Relaxed structures from a DFT study of SiBr3Cl adsorbed on Si-terminated NbSi2(10-12)

They can include metastable forms and reference structures, such as a clean host or a free molecule. Learned potentials proposed many of the starting structures, and made any amorphous part.

A slab (Br3ClNb27Si61), relaxed in rev-vdW-DF2 with the first 45 atoms held:
92
Lattice="14.3393 0 0 -4.658 10.7008 0 0 0 27.5" pbc="T T F"
Si 10.837 1.617 6
Si 6.56 2.243 6.037
Si -0.275 5.184 6
Si 9.787 5.81 6.037
Si 2.952 8.751 6
Si -1.325 9.377 6.037
Si 13.782 0.504 6.487
Si 2.67 4.071 6.487
Si 5.897 7.638 6.487
Nb 8.364 0.541 6.881
Si 4.105 1.081 6.863
Nb 11.592 4.108 6.881
Si 7.332 4.648 6.863
Nb 0.479 7.674 6.881
Si 10.559 8.215 6.863
Nb 0.284 2.986 7.313
Nb 3.511 6.553 7.313
Nb 6.738 10.12 7.313
Nb 1.702 0.082 7.744
Nb 4.929 3.648 7.744
Nb 8.156 7.215 7.744
Si 9.119 3.031 7.763
Si -1.993 6.598 7.763
Si 1.234 10.165 7.763
Si 12.238 1.901 8.138
Si 1.126 5.468 8.138
Si 4.353 9.035 8.138
Si 6.803 2.023 8.588
Si 2.526 2.649 8.626
Si 10.03 5.59 8.588
Si 5.753 6.216 8.626
Si -1.082 9.157 8.588
Si 8.981 9.783 8.626
Si 9.748 0.911 9.076
Si -1.364 4.478 9.076
Si 1.863 8.045 9.076
Nb 4.331 0.947 9.47
Si 0.071 1.487 9.451
Nb 7.558 4.514 9.47
Si 3.298 5.054 9.451
Nb 10.785 8.081 9.47
Si 6.525 8.621 9.451
Nb 10.589 3.393 9.901
Nb -0.523 6.96 9.901
Nb 2.704 10.526 9.901
Nb 12.005 0.494 10.309
Si 5.084 3.424 10.324
Nb 0.894 4.061 10.307
Si 8.311 6.99 10.324
Nb 4.121 7.628 10.31
Si -2.797 10.557 10.324
Si 8.221 2.304 10.712
Si 11.448 5.87 10.713
Si 0.335 9.439 10.713
Si 12.834 3.069 11.18
Si 1.723 6.636 11.184
Si 9.174 9.56 11.243
Si 4.95 10.204 11.182
Si 2.726 2.43 11.256
Si 5.952 5.997 11.258
Si 5.707 1.326 11.71
Si 8.936 4.892 11.71
Si -2.179 8.46 11.715
Nb 0.308 1.383 12.029
Nb 3.535 4.949 12.037
Nb 6.764 8.518 12.036
Si 10.463 1.901 12.214
Si -0.652 5.47 12.215
Si 2.578 9.033 12.214
Nb 3.355 0.204 12.415
Nb 6.585 3.77 12.411
Nb 9.811 7.338 12.411
Si 12.273 0.232 12.942
Nb 7.966 0.887 12.866
Si 1.147 3.788 12.941
Nb 11.195 4.454 12.868
Si 4.383 7.359 12.947
Nb 0.082 8.019 12.866
Si 4.204 2.641 13.209
Si 7.432 6.205 13.209
Si -3.71 9.778 13.196
Si 12.826 2.609 13.578
Si 8.921 3.296 13.606
Si 1.69 6.156 13.579
Si -2.192 6.863 13.611
Si 4.927 9.736 13.577
Si 1.04 10.426 13.601
Br -1.726 10.366 16.433
Br 13.765 0.529 16.631
Br 1.928 3.138 16.572
Si 1.467 1.092 17.277
Cl 1.561 1.046 19.315

A slab (Br3ClNb27Si61), relaxed in rev-vdW-DF2 with the first 45 atoms held:
92
Lattice="14.3393 0 0 -4.658 10.7008 0 0 0 27.5" pbc="T T F"
Si 10.837 1.617 6
Si 6.56 2.243 6.037
Si -0.275 5.184 6
Si 9.787 5.81 6.037
Si 2.952 8.751 6
Si -1.325 9.377 6.037
Si 13.782 0.504 6.487
Si 2.67 4.071 6.487
Si 5.897 7.638 6.487
Nb 8.364 0.541 6.881
Si 4.105 1.081 6.863
Nb 11.592 4.108 6.881
Si 7.332 4.648 6.863
Nb 0.479 7.674 6.881
Si 10.559 8.215 6.863
Nb 0.284 2.986 7.313
Nb 3.511 6.553 7.313
Nb 6.738 10.12 7.313
Nb 1.702 0.082 7.744
Nb 4.929 3.648 7.744
Nb 8.156 7.215 7.744
Si 9.119 3.031 7.763
Si -1.993 6.598 7.763
Si 1.234 10.165 7.763
Si 12.238 1.901 8.138
Si 1.126 5.468 8.138
Si 4.353 9.035 8.138
Si 6.803 2.023 8.588
Si 2.526 2.649 8.626
Si 10.03 5.59 8.588
Si 5.753 6.216 8.626
Si -1.082 9.157 8.588
Si 8.981 9.783 8.626
Si 9.748 0.911 9.076
Si -1.364 4.478 9.076
Si 1.863 8.045 9.076
Nb 4.331 0.947 9.47
Si 0.071 1.487 9.451
Nb 7.558 4.514 9.47
Si 3.298 5.054 9.451
Nb 10.785 8.081 9.47
Si 6.525 8.621 9.451
Nb 10.589 3.393 9.901
Nb -0.523 6.96 9.901
Nb 2.704 10.526 9.901
Nb 12.007 0.494 10.31
Si 5.084 3.425 10.323
Nb 0.894 4.06 10.31
Si 8.313 6.991 10.323
Nb 4.121 7.628 10.307
Si -2.8 10.559 10.323
Si 8.221 2.303 10.711
Si 11.449 5.871 10.713
Si 0.336 9.437 10.712
Si 12.836 3.07 11.183
Si 1.722 6.636 11.179
Si 4.95 10.2 11.174
Si 2.726 2.432 11.259
Si 5.95 5.999 11.26
Si 9.18 9.565 11.256
Si 5.707 1.326 11.711
Si 8.937 4.89 11.707
Si -2.178 8.46 11.711
Nb 0.31 1.384 12.036
Nb 3.536 4.952 12.033
Nb 6.763 8.517 12.035
Si 10.461 1.903 12.217
Si -0.649 5.469 12.217
Si 2.576 9.036 12.218
Nb 3.357 0.204 12.41
Nb 6.586 3.769 12.407
Nb 9.812 7.337 12.409
Si 12.265 0.229 12.947
Nb 7.967 0.889 12.865
Si 1.155 3.799 12.947
Nb 11.194 4.454 12.868
Si 4.375 7.373 12.939
Nb 0.082 8.021 12.867
Si 4.206 2.64 13.211
Si 7.439 6.202 13.205
Si -3.684 9.771 13.209
Si 12.813 2.604 13.578
Si 8.917 3.299 13.609
Si 1.716 6.181 13.575
Si -2.191 6.865 13.607
Si 4.95 9.761 13.572
Si 1.034 10.434 13.609
Br 4.902 5.418 16.376
Br 6.598 8.593 16.628
Br 2.987 8.464 16.699
Si 4.841 7.424 17.304
Cl 4.895 7.246 19.337

A slab (Br3ClNb27Si61), relaxed in rev-vdW-DF2 with the first 45 atoms held:
92
Lattice="14.3393 0 0 -4.658 10.7008 0 0 0 27.5" pbc="T T F"
Si 10.837 1.617 6
Si 6.56 2.243 6.037
Si -0.275 5.184 6
Si 9.787 5.81 6.037
Si 2.952 8.751 6
Si -1.325 9.377 6.037
Si 13.782 0.504 6.487
Si 2.67 4.071 6.487
Si 5.897 7.638 6.487
Nb 8.364 0.541 6.881
Si 4.105 1.081 6.863
Nb 11.592 4.108 6.881
Si 7.332 4.648 6.863
Nb 0.479 7.674 6.881
Si 10.559 8.215 6.863
Nb 0.284 2.986 7.313
Nb 3.511 6.553 7.313
Nb 6.738 10.12 7.313
Nb 1.702 0.082 7.744
Nb 4.929 3.648 7.744
Nb 8.156 7.215 7.744
Si 9.119 3.031 7.763
Si -1.993 6.598 7.763
Si 1.234 10.165 7.763
Si 12.238 1.901 8.138
Si 1.126 5.468 8.138
Si 4.353 9.035 8.138
Si 6.803 2.023 8.588
Si 2.526 2.649 8.626
Si 10.03 5.59 8.588
Si 5.753 6.216 8.626
Si -1.082 9.157 8.588
Si 8.981 9.783 8.626
Si 9.748 0.911 9.076
Si -1.364 4.478 9.076
Si 1.863 8.045 9.076
Nb 4.331 0.947 9.47
Si 0.071 1.487 9.451
Nb 7.558 4.514 9.47
Si 3.298 5.054 9.451
Nb 10.785 8.081 9.47
Si 6.525 8.621 9.451
Nb 10.589 3.393 9.901
Nb -0.523 6.96 9.901
Nb 2.704 10.526 9.901
Nb 12.005 0.495 10.309
Si 5.084 3.424 10.324
Nb 0.894 4.061 10.307
Si 8.311 6.99 10.324
Nb 4.121 7.628 10.31
Si -2.797 10.557 10.325
Si 8.221 2.304 10.712
Si 11.448 5.871 10.713
Si 0.334 9.439 10.713
Si 12.834 3.069 11.18
Si 1.723 6.636 11.184
Si 9.175 9.56 11.243
Si 4.951 10.204 11.182
Si 2.725 2.43 11.256
Si 5.952 5.997 11.258
Si 5.707 1.325 11.71
Si 8.936 4.892 11.71
Si -2.179 8.46 11.715
Nb 0.308 1.383 12.029
Nb 3.535 4.949 12.036
Nb 6.764 8.518 12.036
Si 10.462 1.901 12.214
Si -0.652 5.47 12.215
Si 2.578 9.033 12.214
Nb 3.355 0.205 12.416
Nb 6.585 3.77 12.411
Nb 9.811 7.338 12.411
Si 12.273 0.232 12.943
Nb 7.966 0.887 12.866
Si 1.147 3.788 12.942
Nb 11.195 4.454 12.868
Si 4.383 7.359 12.947
Nb 0.081 8.019 12.867
Si 4.205 2.642 13.207
Si 7.432 6.205 13.209
Si -3.71 9.778 13.197
Si 12.826 2.61 13.578
Si 8.922 3.296 13.606
Si 1.69 6.157 13.579
Si -2.192 6.863 13.611
Si 4.928 9.736 13.576
Si 1.04 10.426 13.601
Br -1.712 10.431 16.425
Br 2.032 3.229 16.558
Br 13.805 0.683 16.654
Si 1.527 1.198 17.276
Cl 1.642 1.161 19.314

A slab (Br3ClNb27Si61), relaxed in rev-vdW-DF2 with the first 45 atoms held:
92
Lattice="14.3393 0 0 -4.658 10.7008 0 0 0 27.5" pbc="T T F"
Si 10.837 1.617 6
Si 6.56 2.243 6.037
Si -0.275 5.184 6
Si 9.787 5.81 6.037
Si 2.952 8.751 6
Si -1.325 9.377 6.037
Si 13.782 0.504 6.487
Si 2.67 4.071 6.487
Si 5.897 7.638 6.487
Nb 8.364 0.541 6.881
Si 4.105 1.081 6.863
Nb 11.592 4.108 6.881
Si 7.332 4.648 6.863
Nb 0.479 7.674 6.881
Si 10.559 8.215 6.863
Nb 0.284 2.986 7.313
Nb 3.511 6.553 7.313
Nb 6.738 10.12 7.313
Nb 1.702 0.082 7.744
Nb 4.929 3.648 7.744
Nb 8.156 7.215 7.744
Si 9.119 3.031 7.763
Si -1.993 6.598 7.763
Si 1.234 10.165 7.763
Si 12.238 1.901 8.138
Si 1.126 5.468 8.138
Si 4.353 9.035 8.138
Si 6.803 2.023 8.588
Si 2.526 2.649 8.626
Si 10.03 5.59 8.588
Si 5.753 6.216 8.626
Si -1.082 9.157 8.588
Si 8.981 9.783 8.626
Si 9.748 0.911 9.076
Si -1.364 4.478 9.076
Si 1.863 8.045 9.076
Nb 4.331 0.947 9.47
Si 0.071 1.487 9.451
Nb 7.558 4.514 9.47
Si 3.298 5.054 9.451
Nb 10.785 8.081 9.47
Si 6.525 8.621 9.451
Nb 10.589 3.393 9.901
Nb -0.523 6.96 9.901
Nb 2.704 10.526 9.901
Nb 12.007 0.494 10.31
Si 5.084 3.425 10.323
Nb 0.894 4.06 10.31
Si 8.313 6.99 10.323
Nb 4.121 7.628 10.307
Si -2.8 10.559 10.323
Si 8.221 2.303 10.711
Si 11.449 5.871 10.713
Si 0.336 9.437 10.712
Si 12.836 3.07 11.182
Si 1.722 6.636 11.179
Si 4.95 10.2 11.173
Si 2.726 2.432 11.26
Si 5.95 5.999 11.261
Si 9.18 9.565 11.257
Si 5.707 1.326 11.711
Si 8.938 4.89 11.707
Si -2.177 8.46 11.711
Nb 0.31 1.384 12.036
Nb 3.536 4.952 12.033
Nb 6.763 8.517 12.035
Si 10.461 1.903 12.217
Si -0.649 5.469 12.217
Si 2.576 9.037 12.218
Nb 3.357 0.204 12.411
Nb 6.586 3.769 12.407
Nb 9.812 7.337 12.409
Si 12.265 0.23 12.947
Nb 7.968 0.889 12.864
Si 1.155 3.8 12.946
Nb 11.194 4.455 12.868
Si 4.375 7.374 12.94
Nb 0.082 8.022 12.867
Si 4.207 2.641 13.211
Si 7.44 6.202 13.204
Si -3.684 9.771 13.209
Si 12.814 2.605 13.579
Si 8.917 3.299 13.61
Si 1.717 6.183 13.576
Si -2.191 6.865 13.608
Si 4.953 9.764 13.57
Si 1.034 10.434 13.609
Br 5.03 5.501 16.389
Br 6.637 8.724 16.612
Br 3.029 8.489 16.707
Si 4.917 7.51 17.307
Cl 4.992 7.348 19.34

A slab (Br3ClNb27Si61), relaxed in rev-vdW-DF2 with the first 45 atoms held:
92
Lattice="14.3393 0 0 -4.658 10.7008 0 0 0 27.5" pbc="T T F"
Si 10.837 1.617 6
Si 6.56 2.243 6.037
Si -0.275 5.184 6
Si 9.787 5.81 6.037
Si 2.952 8.751 6
Si -1.325 9.377 6.037
Si 13.782 0.504 6.487
Si 2.67 4.071 6.487
Si 5.897 7.638 6.487
Nb 8.364 0.541 6.881
Si 4.105 1.081 6.863
Nb 11.592 4.108 6.881
Si 7.332 4.648 6.863
Nb 0.479 7.674 6.881
Si 10.559 8.215 6.863
Nb 0.284 2.986 7.313
Nb 3.511 6.553 7.313
Nb 6.738 10.12 7.313
Nb 1.702 0.082 7.744
Nb 4.929 3.648 7.744
Nb 8.156 7.215 7.744
Si 9.119 3.031 7.763
Si -1.993 6.598 7.763
Si 1.234 10.165 7.763
Si 12.238 1.901 8.138
Si 1.126 5.468 8.138
Si 4.353 9.035 8.138
Si 6.803 2.023 8.588
Si 2.526 2.649 8.626
Si 10.03 5.59 8.588
Si 5.753 6.216 8.626
Si -1.082 9.157 8.588
Si 8.981 9.783 8.626
Si 9.748 0.911 9.076
Si -1.364 4.478 9.076
Si 1.863 8.045 9.076
Nb 4.331 0.947 9.47
Si 0.071 1.487 9.451
Nb 7.558 4.514 9.47
Si 3.298 5.054 9.451
Nb 10.785 8.081 9.47
Si 6.525 8.621 9.451
Nb 10.589 3.393 9.901
Nb -0.523 6.96 9.901
Nb 2.704 10.526 9.901
Nb 12.005 0.495 10.309
Si 5.084 3.424 10.324
Nb 0.894 4.061 10.307
Si 8.311 6.99 10.324
Nb 4.121 7.628 10.31
Si -2.797 10.558 10.325
Si 8.221 2.304 10.712
Si 11.448 5.871 10.712
Si 0.335 9.439 10.713
Si 12.834 3.069 11.18
Si 1.723 6.636 11.184
Si 9.174 9.56 11.242
Si 4.951 10.204 11.182
Si 2.725 2.43 11.256
Si 5.952 5.997 11.258
Si 5.707 1.325 11.71
Si 8.936 4.892 11.71
Si -2.178 8.46 11.715
Nb 0.308 1.383 12.03
Nb 3.535 4.949 12.036
Nb 6.764 8.518 12.036
Si 10.463 1.901 12.215
Si -0.652 5.47 12.215
Si 2.578 9.033 12.213
Nb 3.355 0.204 12.416
Nb 6.585 3.77 12.411
Nb 9.811 7.338 12.411
Si 12.273 0.231 12.945
Nb 7.967 0.887 12.866
Si 1.147 3.788 12.942
Nb 11.195 4.454 12.868
Si 4.383 7.36 12.947
Nb 0.082 8.019 12.867
Si 4.205 2.642 13.207
Si 7.432 6.204 13.209
Si -3.71 9.777 13.195
Si 12.824 2.61 13.577
Si 8.921 3.296 13.606
Si 1.69 6.156 13.579
Si -2.192 6.863 13.61
Si 4.929 9.737 13.576
Si 1.041 10.426 13.601
Br -1.71 10.416 16.406
Cl 13.974 0.73 16.582
Br 2.053 3.218 16.562
Si 1.519 1.183 17.245
Br 1.553 1.102 19.448
